Relaxed surfaces of Dy11Y5O24 (P1)

Miller indices refer to the conventional cell with roughly a = 9.2 Å, b = 9.2 Å, c = 9.2 Å, alpha = 109.5°, beta = 109.5°, gamma = 109.5°. A slab's termination, or an adsorbate's site, needn't be the most stable one. Unless it was free, the lattice is the bulk crystal's, which may come from another functional.

A (111) slab (66 Dy, 144 O and 30 Y atoms), relaxed in r2SCAN with the first 80 atoms held:
240
Lattice="14.9926 0 0 7.4961 12.9849 0 0 0 32.7547" pbc="T T F"
O 7.581 2.3 13.791
O 5.7 5.26 13.794
O 9.207 5.408 13.794
O 11.013 1.926 14.046
O 3.663 2.475 14.047
O 7.815 8.566 14.046
O 17.023 5.124 14.177
O 10.927 8.657 14.174
O 17.029 12.168 14.173
O 15.226 2.115 14.314
O 9.217 11.718 14.314
O 20.537 12.119 14.312
Dy 2.119 0.935 14.648
Dy 5.623 1.358 14.647
Dy 13.12 1.357 14.648
Y 11.002 4.182 14.649
Dy 5.867 7.427 14.648
Dy 7.253 10.674 14.648
Dy 7.497 4.322 14.846
Dy 14.994 4.322 14.848
Dy 11.246 10.816 14.847
Y 18.741 10.813 14.847
Y 9.128 1.216 15.046
Dy 3.993 4.463 15.047
Dy 9.37 7.287 15.045
Dy 16.868 7.285 15.047
Y 12.877 7.708 15.045
Y 15.235 10.955 15.045
O 14.761 6.529 15.382
O 16.947 9.506 15.381
O 13.274 9.914 15.381
O 12.965 3.516 15.521
O 5.46 9.46 15.52
O 11.565 12.973 15.518
O 11.328 6.167 15.647
O 3.982 6.719 15.648
O 7.177 0.083 15.65
O 5.786 3.236 15.899
O 9.289 3.382 15.903
O 7.411 6.347 15.898
O 13.197 0.931 16.855
O 1.71 1.079 16.855
O 7.581 10.956 16.852
O 15.311 4.237 17.107
O 11.013 10.581 17.106
O 18.655 11.13 17.107
O 9.526 0.794 17.238
O 3.431 4.327 17.235
O 9.533 7.838 17.234
O 16.714 7.388 17.374
O 13.041 7.79 17.373
O 15.226 10.77 17.375
Dy 13.363 3.098 17.709
Dy 14.749 6.344 17.708
Dy 17.112 9.59 17.708
Dy 13.12 10.013 17.709
Dy 20.615 10.014 17.707
Y 11.002 12.837 17.71
Dy 3.749 6.486 17.907
Y 11.245 6.483 17.908
Dy 7.497 12.977 17.906
Dy 14.994 12.977 17.908
Dy 11.489 0.133 18.107
Dy 1.874 2.957 18.106
Dy 9.371 2.955 18.108
Y 5.381 3.378 18.105
Y 7.739 6.625 18.106
Y 9.127 9.871 18.106
O 7.265 2.2 18.442
O 9.45 5.177 18.442
O 5.778 5.585 18.442
O 12.956 5.13 18.581
O 19.061 8.644 18.578
O 12.965 12.171 18.582
O 3.832 1.837 18.708
O 11.478 2.389 18.709
O 7.177 8.738 18.711
O 14.908 2.018 18.959
O 20.778 11.891 18.959
O 9.289 12.038 18.963
O 7.477 10.893 7.745
O 1.821 1.032 7.759
O 13.186 1.058 7.753
O 15.219 4.284 8.065
O 11.094 10.648 8.066
O 18.661 11.037 8.065
O 9.474 0.845 8.235
O 3.495 4.352 8.237
O 16.722 7.443 8.205
O 9.524 7.78 8.235
O 13.079 7.765 8.201
O 15.176 10.755 8.209
Dy 7.495 12.983 8.494
Dy 13.456 3.038 8.643
Dy 14.791 6.361 8.564
Dy 17.08 9.626 8.566
Dy 13.107 9.977 8.567
Dy 20.622 10.136 8.64
Y 10.897 12.794 8.647
Dy 11.484 0.137 8.803
Dy 1.872 2.967 8.806
Dy 18.62 6.446 8.814
Y 11.267 6.621 8.809
Y 9.126 9.88 8.795
Dy 15.095 12.899 8.816
Dy 9.371 2.88 9.059
Y 5.303 3.427 9.053
Y 7.814 6.678 9.053
O 7.183 2.218 9.183
O 9.476 5.112 9.178
O 5.831 5.651 9.179
O 12.894 5.151 9.408
O 19.08 8.594 9.411
O 13.002 12.223 9.414
O 3.871 1.823 9.587
O 11.477 2.44 9.587
O 7.139 8.721 9.585
O 14.927 1.997 9.809
O 20.789 11.929 9.808
O 9.245 12.034 9.808
O 15.072 6.618 10.723
O 13.187 9.6 10.727
O 16.715 9.741 10.727
O 18.513 6.235 10.977
O 11.137 6.81 10.987
O 15.326 12.911 10.979
O 10.929 0.005 11.122
O 2.037 3.511 11.122
O 9.522 9.454 11.127
O 9.186 3.028 11.238
O 5.532 3.51 11.245
O 7.773 6.435 11.246
Dy 7.205 2.011 11.596
Dy 9.646 5.232 11.596
Dy 5.64 5.732 11.597
Dy 13.118 5.676 11.575
Y 18.51 8.52 11.578
Dy 13.35 11.763 11.578
Dy 11.274 2.12 11.787
Y 3.701 2.155 11.788
Dy 7.518 8.696 11.787
Dy 14.992 8.652 11.787
Y 15.253 2.285 11.969
Y 16.609 5.516 11.987
Dy 11.468 8.818 11.988
Dy 9.349 11.605 11.968
Dy 16.899 11.62 11.987
Y 20.376 12.061 11.967
O 1.962 0.845 12.336
O 13.275 1.27 12.337
O 7.255 10.856 12.337
O 5.47 0.817 12.461
O 11.549 4.32 12.459
O 5.473 7.832 12.463
O 14.666 4.413 12.588
O 18.827 10.492 12.585
O 11.48 11.055 12.585
O 13.279 7.568 12.826
O 16.784 7.707 12.829
O 14.911 10.68 12.825
O 15.074 6.623 19.924
O 13.194 9.591 19.927
O 16.706 9.731 19.926
O 18.505 6.246 20.168
O 11.154 6.807 20.169
O 15.317 12.893 20.17
O 2.025 3.496 20.294
O 9.518 9.465 20.297
O 18.439 12.981 20.295
O 9.215 3.049 20.42
O 5.536 3.467 20.416
O 7.737 6.444 20.419
Dy 7.233 2.029 20.787
Dy 9.612 5.238 20.786
Dy 5.642 5.692 20.786
Dy 13.085 5.683 20.767
Y 18.516 8.482 20.768
Dy 13.377 11.783 20.768
Y 3.797 2.159 20.967
Dy 11.216 2.199 20.967
Dy 7.475 8.601 20.968
Dy 14.99 8.648 20.966
Y 15.28 2.308 21.158
Y 16.636 5.538 21.178
Dy 11.477 8.78 21.18
Dy 9.355 11.565 21.161
Dy 16.865 11.624 21.179
Y 20.337 12.068 21.158
O 1.967 0.803 21.517
O 13.305 1.292 21.518
O 7.216 10.864 21.519
O 5.457 0.804 21.633
O 11.562 4.313 21.628
O 5.47 7.841 21.634
O 14.656 4.395 21.778
O 18.844 10.488 21.769
O 11.472 11.066 21.776
O 13.268 7.56 22.024
O 16.792 7.7 22.032
O 14.912 10.685 22.023
O 7.551 2.329 22.945
O 5.729 5.261 22.946
O 9.19 5.373 22.947
O 11.012 1.879 23.169
O 3.624 2.494 23.165
O 7.847 8.584 23.169
O 16.979 5.077 23.346
O 10.903 8.71 23.344
O 17.09 12.151 23.348
O 15.301 2.102 23.575
O 9.166 11.653 23.573
O 20.507 12.188 23.575
Dy 2.19 0.893 23.697
Dy 13.117 1.437 23.698
Dy 7.18 10.627 23.699
Dy 5.621 1.354 23.949
Dy 14.888 4.403 23.941
Y 18.718 10.676 23.948
Dy 11.366 10.86 23.94
Y 11.001 4.18 23.96
Dy 5.858 7.424 23.951
Y 9.031 1.278 24.109
Dy 4.093 4.51 24.114
Dy 9.354 7.168 24.112
Dy 16.873 7.323 24.191
Y 12.898 7.675 24.196
Y 15.193 10.944 24.195
Dy 7.491 4.317 24.26
O 13.009 3.473 24.521
O 20.457 9.52 24.521
O 13.265 9.86 24.549
O 11.5 12.95 24.519
O 14.802 6.546 24.553
O 16.902 9.536 24.554
O 7.27 0.036 24.687
O 11.315 6.267 24.695
O 3.895 6.658 24.691
O 5.672 3.285 25.004
O 9.295 3.255 25.001
O 7.505 6.411 25.001

A (1-31) slab (66 Dy, 144 O and 30 Y atoms), relaxed in r2SCAN with the first 80 atoms held:
240
Lattice="14.991 0 0 -7.4937 12.9865 0 0 0 32.7509" pbc="T T F"
O 11.33 0.14 13.791
O 9.45 3.103 13.791
O 12.955 3.251 13.792
O 7.412 0.322 14.041
O -3.429 6.408 14.043
O 7.265 12.754 14.042
O 5.777 2.969 14.169
O -0.316 6.499 14.17
O 5.788 10.013 14.17
O -2.027 9.557 14.311
O -5.697 9.963 14.31
O -3.514 12.943 14.308
Y -0.242 2.024 14.645
Y 9.613 5.271 14.646
Dy -3.99 8.517 14.645
Y -1.628 11.764 14.645
Dy -5.62 12.185 14.645
Dy 1.877 12.188 14.644
Y 3.748 2.165 14.843
Dy 11.245 2.164 14.845
Dy 0.001 8.657 14.844
Dy 7.498 8.659 14.844
Dy 7.741 2.305 15.043
Dy -1.872 5.13 15.043
Dy 5.623 5.128 15.044
Dy 1.632 5.552 15.043
Y 3.992 8.797 15.042
Dy 5.38 12.046 15.043
O 3.517 4.373 15.378
O 5.706 7.349 15.377
O 2.029 7.753 15.379
O 1.719 1.359 15.514
O 9.208 7.304 15.517
O 0.322 10.816 15.512
O 0.087 4.013 15.644
O 7.729 4.56 15.645
O 3.431 10.909 15.644
O 9.534 1.078 15.897
O 13.038 1.225 15.899
O 11.161 4.188 15.898
O -3.66 8.797 16.852
O -5.54 11.76 16.852
O -2.035 11.907 16.852
O 4.065 2.078 17.103
O -0.231 8.424 17.102
O 7.413 8.979 17.102
O 7.178 2.169 17.23
O -1.708 5.683 17.231
O 5.778 11.626 17.23
O 5.468 5.227 17.372
O 1.798 5.633 17.371
O 3.981 8.613 17.369
Y 2.117 0.941 17.707
Dy 3.505 4.187 17.705
Y 5.867 7.434 17.705
Dy 1.875 7.855 17.705
Dy 9.371 7.858 17.704
Y -0.241 10.681 17.706
Dy 0.001 4.329 17.905
Dy 7.495 4.327 17.904
Dy -3.745 10.821 17.906
Y 3.749 10.822 17.903
Dy 5.622 0.8 18.104
Dy 13.117 0.798 18.104
Dy 9.126 1.222 18.103
Y 11.487 4.468 18.102
Dy -2.117 7.716 18.104
Dy 7.742 10.962 18.103
O 11.011 0.043 18.439
O 13.2 3.02 18.438
O 9.524 3.423 18.439
O 1.712 2.974 18.578
O 7.817 6.486 18.573
O 1.72 10.016 18.575
O 0.232 0.23 18.705
O 10.926 6.58 18.705
O 0.087 12.67 18.704
O -5.456 9.735 18.957
O -1.952 9.882 18.96
O -3.829 12.845 18.959
O -3.757 8.731 7.748
O -5.548 11.884 7.756
O -1.919 11.854 7.753
O 3.974 2.12 8.065
O -0.145 8.484 8.066
O 7.422 8.878 8.058
O 7.241 2.191 8.234
O 5.475 5.281 8.205
O -1.723 5.621 8.232
O 1.839 5.603 8.204
O 3.938 8.595 8.196
O 5.729 11.667 8.23
Dy -3.741 10.823 8.494
Y 2.212 0.878 8.641
Dy 3.548 4.198 8.565
Y 5.843 7.466 8.555
Dy 1.868 7.815 8.563
Dy 9.383 7.976 8.637
Y -0.34 10.632 8.641
Dy 5.624 0.803 8.803
Dy 7.375 4.281 8.813
Dy 0.023 4.461 8.812
Dy -2.112 7.719 8.803
Y 3.858 10.739 8.804
Dy 7.741 10.961 8.803
Y 11.562 4.517 9.046
Dy 13.119 0.717 9.053
Dy 9.055 1.264 9.056
O 10.937 0.056 9.178
O 13.228 2.95 9.171
O 9.577 3.489 9.18
O 1.653 2.986 9.409
O 7.839 6.433 9.403
O 1.767 10.064 9.402
O 0.231 0.275 9.582
O 10.889 6.559 9.584
O 0.128 12.648 9.584
O -5.443 9.767 9.806
O -1.99 9.875 9.807
O -3.8 12.815 9.806
O 3.831 4.457 10.725
O 1.948 7.443 10.724
O 5.471 7.583 10.727
O 7.268 4.076 10.975
O -0.103 4.658 10.974
O 4.083 10.754 10.983
O 5.789 1.353 11.12
O -1.721 7.298 11.118
O 7.183 10.83 11.117
O 12.933 0.866 11.234
O 9.278 1.35 11.236
O 11.521 4.273 11.239
Y -1.598 3.073 11.593
Dy 1.877 3.517 11.574
Dy 9.386 3.573 11.593
Y 7.265 6.364 11.572
Y 2.108 9.608 11.574
Dy 3.462 12.835 11.593
Y -3.726 6.537 11.783
Dy 3.752 6.494 11.786
Dy -7.465 12.945 11.784
Dy -0.046 12.983 11.786
Y 4.01 0.124 11.963
Dy 5.365 3.358 11.985
Dy 0.228 6.663 11.984
Dy -1.894 9.447 11.966
Dy 5.656 9.462 11.984
Dy 9.131 9.903 11.966
O -3.987 8.698 12.335
O -1.78 11.672 12.333
O -5.464 12.093 12.334
O 0.304 2.162 12.453
O 9.221 5.674 12.456
O 1.723 11.646 12.458
O 3.423 2.252 12.581
O 7.587 8.337 12.582
O 0.238 8.895 12.582
O 2.035 5.41 12.824
O 5.544 5.55 12.827
O 3.669 8.519 12.827
O 3.831 4.467 19.924
O 1.953 7.436 19.924
O 5.465 7.576 19.925
O 7.26 4.088 20.165
O -0.087 4.655 20.164
O 4.072 10.737 20.166
O 5.777 1.341 20.29
O -1.725 7.313 20.29
O 7.195 10.824 20.29
O 12.961 0.888 20.417
O 9.283 1.31 20.416
O 11.485 4.287 20.414
Y -1.633 3.082 20.784
Dy 1.843 3.525 20.763
Dy 9.39 3.536 20.782
Y 7.273 6.324 20.764
Y 2.132 9.628 20.766
Dy 3.487 12.858 20.782
Dy 7.544 0.003 20.964
Dy 14.961 0.041 20.965
Y 11.222 6.448 20.963
Dy 3.749 6.493 20.964
Y 4.037 0.15 21.154
Dy 5.388 3.381 21.174
Dy 0.233 6.625 21.173
Dy -1.888 9.414 21.155
Dy 5.619 9.471 21.175
Dy 9.094 9.915 21.154
O -4.024 8.711 21.514
O -1.777 11.634 21.507
O -5.435 12.116 21.516
O 0.318 2.155 21.623
O 9.217 5.687 21.625
O 1.711 11.634 21.631
O 3.414 2.235 21.765
O 7.601 8.334 21.771
O 0.227 8.909 21.772
O 2.026 5.404 22.024
O 5.55 5.543 22.027
O 3.669 8.527 22.023
O 11.307 0.168 22.943
O 9.484 3.106 22.944
O 12.942 3.216 22.944
O 7.372 0.342 23.164
O -3.393 6.429 23.164
O 7.266 12.711 23.167
O 5.733 2.924 23.341
O -0.337 6.553 23.337
O 5.845 10.003 23.339
O -2.076 9.496 23.575
O -5.729 10.034 23.569
O -3.435 12.925 23.572
Dy -4.063 8.473 23.695
Y -1.552 11.721 23.699
Dy -5.621 12.266 23.695
Y 3.646 2.248 23.942
Dy 7.475 8.528 23.934
Dy 0.122 8.702 23.935
Dy 1.876 12.184 23.946
Y -0.238 2.025 23.957
Y 9.608 5.272 23.958
Dy 7.845 2.354 24.107
Dy -1.884 5.013 24.108
Dy 5.283 12.113 24.108
Dy 5.631 5.169 24.186
Dy 1.66 5.522 24.184
Y 3.951 8.79 24.193
Dy 11.243 2.164 24.26
O 1.773 1.318 24.517
O 3.561 4.39 24.549
O 5.66 7.382 24.544
O 9.217 7.366 24.517
O 2.022 7.704 24.547
O 0.257 10.795 24.513
O 0.076 4.114 24.688
O 7.643 4.501 24.688
O 3.521 10.866 24.688
O 9.424 1.129 25
O 13.047 1.105 25.003
O 11.259 4.255 25.003

A (-311) slab (66 Dy, 144 O and 30 Y atoms), relaxed in r2SCAN with the first 80 atoms held:
240
Lattice="14.9926 0 0 7.4961 12.987 0 0 0 32.7477" pbc="T T F"
O 11.161 8.797 13.791
O 13.039 11.762 13.79
O 9.532 11.908 13.793
O 3.428 2.076 14.044
O 7.727 8.426 14.045
O 15.077 8.973 14.045
O 15.312 2.17 14.177
O 9.207 5.682 14.173
O 16.711 11.626 14.175
O 17.02 5.233 14.31
O 5.704 5.637 14.312
O 18.507 8.614 14.312
Dy 5.377 0.941 14.646
Y 3.991 4.188 14.647
Dy 16.622 7.434 14.646
Dy 5.621 7.858 14.645
Dy 13.118 7.856 14.646
Dy 7.739 10.681 14.646
Dy 7.496 4.327 14.845
Dy 14.991 4.329 14.845
Y 11.244 10.822 14.844
Dy 18.739 10.821 14.846
Dy 1.874 0.798 15.045
Dy 9.369 0.8 15.044
Y 13.362 1.222 15.044
Dy 11 4.469 15.045
Y 9.612 7.715 15.043
Y 14.75 10.962 15.044
O 11.476 0.042 15.38
O 9.293 3.023 15.379
O 12.963 3.429 15.378
O 5.786 2.973 15.518
O 14.674 6.487 15.519
O 20.768 10.018 15.519
O 7.263 0.232 15.647
O 11.562 6.578 15.647
O 7.411 12.665 15.648
O 12.956 9.735 15.897
O 9.448 9.882 15.897
O 11.33 12.847 15.897
O 3.665 4.467 16.852
O 5.542 7.432 16.85
O 17.029 7.578 16.853
O 15.224 4.096 17.105
O 7.581 4.643 17.106
O 18.42 10.734 17.104
O 1.711 1.352 17.233
O 9.215 7.296 17.235
O 15.312 10.827 17.237
O 9.524 0.903 17.371
O 13.2 1.307 17.372
O 11.011 4.284 17.372
Dy 9.126 3.104 17.706
Dy 5.622 3.526 17.706
Dy 13.118 3.529 17.705
Dy 15.236 6.351 17.707
Dy 20.37 9.598 17.706
Y 18.983 12.845 17.707
Dy 7.495 -0.001 17.905
Y 3.748 6.492 17.904
Dy 11.243 6.491 17.907
Dy 7.496 12.984 17.905
Dy 3.504 0.139 18.105
Y 2.116 3.385 18.103
Y 7.254 6.632 18.104
Dy 9.369 9.457 18.105
Dy 16.866 9.455 18.105
Y 13.361 9.879 18.104
O 11.476 8.7 18.44
O 9.292 11.68 18.439
O 12.963 12.086 18.438
O 7.178 2.157 18.579
O 13.272 5.688 18.579
O 20.779 11.63 18.578
O 4.065 2.248 18.707
O 14.908 8.335 18.708
O 7.263 8.889 18.707
O 5.46 5.405 18.957
O 16.945 5.552 18.957
O 18.826 8.517 18.957
O 3.766 4.402 7.748
O 5.552 7.553 7.748
O 16.922 7.529 7.752
O 15.141 4.156 8.06
O 7.574 4.543 8.061
O 18.513 10.778 8.059
O 9.517 0.952 8.203
O 1.721 1.293 8.234
O 13.156 1.275 8.206
O 11.059 4.267 8.207
O 9.266 7.341 8.234
O 15.248 10.848 8.236
Y 3.749 6.494 8.489
Dy 9.158 3.135 8.566
Dy 13.129 3.488 8.564
Dy 5.614 3.643 8.641
Dy 15.341 6.303 8.642
Dy 20.276 9.533 8.641
Y 18.943 12.853 8.556
Dy 14.971 0.13 8.814
Y 2.114 3.386 8.792
Dy 11.144 6.41 8.814
Y 7.259 6.631 8.792
Dy 16.869 9.461 8.803
Dy 15.113 12.942 8.813
Dy 3.432 0.185 9.057
Dy 9.37 9.377 9.056
Y 13.44 9.923 9.051
O 11.558 8.716 9.18
O 9.262 11.611 9.182
O 12.914 12.147 9.176
O 7.159 2.103 9.413
O 13.234 5.734 9.413
O 20.837 11.642 9.409
O 4.104 2.229 9.586
O 14.87 8.316 9.585
O 7.265 8.935 9.584
O 5.45 5.438 9.806
O 16.978 5.548 9.806
O 18.806 8.495 9.807
O 11.164 0.128 10.727
O 13.048 3.114 10.724
O 9.519 3.253 10.727
O 15.097 0.322 10.978
O 10.909 6.419 10.977
O 15.219 12.733 10.977
O 1.722 2.968 11.127
O 7.815 6.502 11.128
O 16.702 10.009 11.12
O 9.556 9.526 11.236
O 13.214 10.01 11.244
O 10.965 12.935 11.237
Dy 7.728 2.031 11.576
Dy 12.887 5.275 11.576
Y 11.536 8.508 11.595
Dy 9.093 11.729 11.595
Dy 13.103 12.231 11.594
Dy 20.611 12.172 11.574
Dy 3.726 2.21 11.787
Y 11.245 2.163 11.785
Dy 7.466 8.616 11.785
Dy 15.041 8.653 11.785
Y 14.77 2.331 11.986
Dy 9.338 5.131 11.987
Dy 16.886 5.12 11.967
Y 5.863 5.575 11.966
Dy 18.478 8.786 11.968
Y 17.122 12.015 11.984
O 3.989 4.369 12.335
O 16.781 7.346 12.334
O 5.465 7.769 12.333
O 5.77 1.345 12.46
O 13.272 7.315 12.459
O 7.194 10.819 12.46
O 7.408 4.002 12.586
O 14.757 4.568 12.585
O 19.064 10.906 12.585
O 12.961 1.08 12.824
O 9.447 1.219 12.825
O 11.326 4.192 12.825
O 11.163 0.134 19.923
O 13.039 3.107 19.922
O 9.528 3.247 19.925
O 15.081 0.318 20.167
O 10.918 6.404 20.166
O 15.226 12.747 20.167
O 1.724 2.98 20.294
O 7.798 6.494 20.296
O 16.714 9.997 20.291
O 9.525 9.55 20.415
O 13.209 9.971 20.416
O 11.002 12.945 20.416
Dy 7.721 1.994 20.765
Dy 12.861 5.298 20.764
Y 11.506 8.53 20.786
Dy 9.128 11.74 20.783
Dy 13.096 12.195 20.784
Dy 20.647 12.181 20.765
Dy 3.768 2.117 20.966
Y 11.246 2.162 20.963
Dy 7.524 8.697 20.965
Dy 14.943 8.659 20.964
Y 14.761 2.292 21.177
Dy 9.371 5.14 21.175
Dy 16.883 5.08 21.157
Y 5.896 5.583 21.157
Dy 18.45 8.807 21.157
Y 17.095 12.036 21.175
O 4.026 4.38 21.509
O 16.774 7.305 21.513
O 5.436 7.791 21.514
O 5.773 1.359 21.63
O 13.285 7.303 21.628
O 7.18 10.812 21.631
O 7.391 3.998 21.775
O 14.764 4.579 21.774
O 19.074 10.891 21.774
O 12.967 1.072 22.021
O 9.44 1.212 22.024
O 11.325 4.2 22.024
O 11.189 8.821 22.942
O 13.002 11.768 22.942
O 9.543 11.877 22.943
O 3.391 2.095 23.167
O 7.727 8.379 23.166
O 15.117 8.992 23.166
O 15.333 2.222 23.345
O 9.148 5.669 23.34
O 16.751 11.577 23.343
O 17.074 5.166 23.567
O 5.73 5.705 23.576
O 18.431 8.602 23.569
Y 4.066 4.137 23.702
Dy 16.551 7.39 23.693
Dy 5.623 7.939 23.695
Dy 5.382 0.935 23.947
Dy 7.518 4.195 23.938
Dy 14.87 4.372 23.937
Dy 13.118 7.85 23.946
Dy 7.737 10.681 23.947
Dy 18.844 10.903 23.938
Dy 1.885 0.68 24.112
Y 9.707 7.776 24.108
Y 14.649 11.008 24.109
Dy 9.36 0.84 24.186
Y 13.336 1.187 24.194
Dy 11.043 4.455 24.185
Y 11.248 10.818 24.255
O 11.43 0.061 24.547
O 5.771 3.034 24.517
O 9.333 3.051 24.545
O 12.97 3.373 24.544
O 14.737 6.462 24.516
O 20.721 9.973 24.518
O 7.348 0.169 24.686
O 11.468 6.533 24.685
O 7.419 12.764 24.692
O 9.44 9.757 24.992
O 13.068 9.785 24.995
O 11.232 12.91 25
